Relaxed structures from a DFT study of the aqueous equilibrium H2O2 ⇌ HO2⁻ + H⁺; ligand, in any protonation state: peroxide

They can include metastable forms and fragments. Learned potentials proposed many of the starting structures.

A dissolved species (2 H and 2 O atoms, singlet), relaxed in B3LYP-D4 in a continuum of water:
4
pbc="F F F"
O -0.27 -0.54 0.505
O 0.323 -0.061 -0.714
H 0.227 -0.056 1.19
H -0.281 0.657 -0.98

A dissolved species with 12 outer waters (26 H and 14 O atoms, singlet), relaxed in B3LYP-D4 in a continuum of water:
40
pbc="F F F"
O -0.443 -1.376 1.532
O -0.065 -1.206 0.152
H 0.292 -0.919 2.047
H -0.483 -0.315 -0.082
O 1.098 2.083 1.143
H 1.297 2.916 0.656
H 0.23 1.802 0.778
O 2.255 0.861 -2.839
H 2.369 0.513 -1.918
H 2.06 0.082 -3.381
O 3.858 -0.943 1.954
H 3.486 -0.654 1.087
H 3.955 -1.905 1.877
O 0.151 2.504 -2.378
H -0.272 2.804 -3.196
H 0.889 1.897 -2.654
O 1.369 4.236 -0.588
H 0.952 3.705 -1.308
H 2.267 4.423 -0.902
O -4.25 -1.717 -0.918
H -4.863 -2.14 -0.298
H -3.415 -2.251 -0.861
O 2.445 0.044 -0.22
H 2.1 0.845 0.245
H 1.688 -0.575 -0.134
O -1.423 -3.961 1.839
H -0.715 -4.614 1.945
H -0.968 -3.088 1.836
O -1.903 -3.12 -0.82
H -1.229 -2.423 -0.662
H -1.872 -3.625 0.021
O -1.091 1.151 -0.323
H -2.082 1.121 -0.337
H -0.79 1.61 -1.142
O -3.793 0.914 -0.338
H -3.981 -0.046 -0.505
H -4.167 1.098 0.537
O 1.392 -0.076 2.947
H 1.373 0.786 2.481
H 2.28 -0.442 2.728

A dissolved species with 12 outer waters (26 H and 14 O atoms, singlet), relaxed in B3LYP-D4 in a continuum of water:
40
pbc="F F F"
O -1.262 0.912 1.326
O -1.645 0.83 -0.059
H -0.268 1.076 1.284
H -1.788 1.797 -0.303
O 0.75 -4.64 -0.477
H 0.273 -4.209 -1.229
H 0.14 -5.313 -0.141
O -3.18 -1.539 -0.384
H -2.733 -0.667 -0.371
H -2.749 -2.023 -1.105
O -0.421 -3.181 -2.512
H -1.382 -3.267 -2.599
H -0.273 -2.285 -2.119
O -1.876 3.428 -0.471
H -1.024 3.726 -0.069
H -1.824 3.695 -1.401
O 2.319 1.022 -1.213
H 1.989 1.863 -1.604
H 1.617 0.351 -1.382
O 1.344 1.421 1.311
H 1.748 0.729 1.891
H 1.75 1.27 0.418
O -1.678 -1.772 2.015
H -2.266 -1.944 1.248
H -1.522 -0.804 1.934
O 0.586 3.981 0.629
H 0.914 3.173 1.085
H 0.834 4.734 1.185
O 0.822 -2.323 1.031
H 0.845 -3.214 0.607
H -0.084 -2.232 1.419
O 0.276 -0.852 -1.236
H -0.431 -0.242 -0.932
H 0.532 -1.341 -0.414
O 1.441 3.553 -1.993
H 0.639 3.555 -2.537
H 1.135 3.806 -1.092
O 2.405 -0.752 2.617
H 2.155 -0.904 3.541
H 1.893 -1.419 2.098

A dissolved species with 12 outer waters (26 H and 14 O atoms, singlet), relaxed in B3LYP-D4 in a continuum of water:
40
pbc="F F F"
O 0.621 0.377 0.956
O 1.591 0.418 -0.106
H 0.741 1.258 1.419
H 1.199 1.072 -0.785
O -1.647 0.704 -2.508
H -1.897 0.51 -1.562
H -2.426 1.114 -2.914
O 0.889 2.783 2.089
H 0.406 2.894 2.923
H 1.846 2.972 2.296
O -2.021 0.029 0.067
H -1.1 0.156 0.384
H -2.133 -0.949 -0.001
O -1.024 -2.043 -2.741
H -1.252 -1.091 -2.815
H -1.545 -2.348 -1.963
O 1.353 -2.122 -1.279
H 1.46 -1.223 -0.898
H 0.557 -2.056 -1.86
O 0.206 -3.577 0.73
H 0.407 -3.138 1.57
H 0.7 -3.056 0.043
O 4.12 1.08 0.794
H 4.481 0.292 1.229
H 3.224 0.812 0.482
O 3.528 3.178 2.429
H 3.845 3.004 3.329
H 3.829 2.401 1.891
O -2.199 -2.703 -0.302
H -2.98 -3.252 -0.061
H -1.418 -3.096 0.155
O 0.046 4.181 -0.137
H 0.296 3.744 0.712
H -0.899 4.379 -0.05
O 0.627 2.095 -1.834
H 0.359 2.877 -1.291
H -0.214 1.69 -2.153
O -4.47 -4.182 0.305
H -4.774 -4.042 1.216
H -4.331 -5.14 0.241

A dissolved species (1 H and 2 O atoms, charge -1, singlet), relaxed in B3LYP-D4 in a continuum of water:
3
pbc="F F F"
O -0.354 0.337 0.199
O 1.1 0.023 0.154
H -0.745 -0.36 -0.353

A dissolved species with 12 outer waters (25 H and 14 O atoms, charge -1, singlet), relaxed in B3LYP-D4 in a continuum of water:
39
pbc="F F F"
O -1.407 0.497 1.009
O 0.02 0.181 0.947
H -1.794 -0.089 0.3
O 0.342 -2.41 -4.005
H -0.149 -3.234 -3.868
H 0.909 -2.314 -3.196
O 1.226 3.462 -1.028
H 1.457 4.204 -1.607
H 1.851 3.505 -0.258
O 0.054 -2.389 0.345
H -0.213 -2.888 1.149
H 0.086 -1.429 0.645
O -1.116 -0.165 -3.117
H -0.398 0.241 -2.569
H -0.683 -0.944 -3.53
O 1.087 1.846 2.632
H 0.669 1.172 1.997
H 1.483 1.322 3.343
O 0.876 0.733 -1.462
H 0.524 0.555 -0.53
H 1.087 1.69 -1.468
O -1.389 3.139 0.052
H -1.403 2.212 0.377
H -0.495 3.263 -0.328
O 1.825 -1.889 -1.755
H 1.661 -0.921 -1.719
H 1.291 -2.234 -1.006
O -0.901 -3.415 2.776
H -1.649 -4.02 2.657
H -1.312 -2.542 2.999
O 2.777 3.385 1.197
H 2.209 2.791 1.76
H 3.592 2.883 1.042
O -2.235 -1.295 -0.857
H -1.906 -0.915 -1.709
H -1.5 -1.872 -0.548
O -1.877 -0.898 3.314
H -1.781 -0.359 2.488
H -2.82 -0.858 3.532

A dissolved species with 12 outer waters (25 H and 14 O atoms, charge -1, singlet), relaxed in B3LYP-D4 in a continuum of water:
39
pbc="F F F"
O 0.12 0.693 0.043
O 1.467 0.144 0.194
H -0.314 0.073 -0.611
O 0.771 -2.419 0.156
H 1.14 -1.487 0.225
H 0.042 -2.285 -0.479
O 0.482 3.266 -0.706
H -0.368 3.614 -1.015
H 0.301 2.321 -0.46
O 2.146 0.801 2.622
H 1.524 1.489 2.902
H 1.87 0.564 1.673
O -3.701 -0.537 -1.579
H -3.826 -0.465 -0.597
H -4.255 -1.284 -1.849
O 0.537 -0.621 -3.838
H 1.274 -0.233 -3.288
H 0.235 0.105 -4.403
O -0.321 -2.485 2.692
H 0.434 -2.183 3.249
H 0.059 -2.544 1.78
O -1.013 -1.093 -1.621
H -1.98 -0.915 -1.71
H -0.594 -0.936 -2.501
O -1.465 -0.01 2.21
H -1.114 -0.906 2.437
H -0.878 0.293 1.478
O 1.831 -1.446 4.124
H 1.59 -1.172 5.022
H 1.945 -0.598 3.617
O -3.939 -0.26 1.13
H -4.344 -1.041 1.537
H -3.033 -0.196 1.54
O 2.486 0.354 -2.24
H 2.118 0.283 -1.305
H 2.541 1.32 -2.412
O 2.451 3.153 -2.599
H 2.075 3.384 -3.461
H 1.705 3.259 -1.956

A dissolved species with 12 outer waters (25 H and 14 O atoms, charge -1, singlet), relaxed in B3LYP-D4 in a continuum of water:
39
pbc="F F F"
O -1.569 1.151 -0.706
O -0.136 1.237 -0.426
H -1.674 0.249 -1.094
O 1.033 1.116 -2.732
H 0.563 1.224 -1.833
H 0.562 1.699 -3.345
O -2.723 0.499 1.745
H -2.338 0.824 0.896
H -2.103 0.819 2.438
O 0.333 -2.626 -5.456
H -0.339 -2.118 -5.934
H 0.366 -2.212 -4.559
O -1.889 -1.484 -1.53
H -1.914 -1.808 -0.589
H -2.733 -1.744 -1.929
O 1.545 0.211 3.26
H 2.04 1.013 2.977
H 1.318 -0.241 2.407
O 2.248 -2.276 -0.98
H 1.632 -2.087 -1.735
H 2.199 -3.235 -0.849
O 0.079 3.068 1.452
H -0.343 2.646 2.228
H -0.021 2.385 0.716
O -1.737 -2.038 1.123
H -0.793 -1.74 1.105
H -2.204 -1.226 1.434
O 2.647 2.58 2.228
H 2.913 3.255 2.87
H 1.739 2.851 1.927
O 0.726 -0.871 0.896
H 1.308 -1.372 0.279
H 0.382 -0.078 0.37
O 0.481 -1.536 -2.937
H -0.384 -1.591 -2.466
H 0.686 -0.564 -2.954
O -0.861 1.431 3.595
H -1.046 1.645 4.521
H 0.007 0.944 3.588
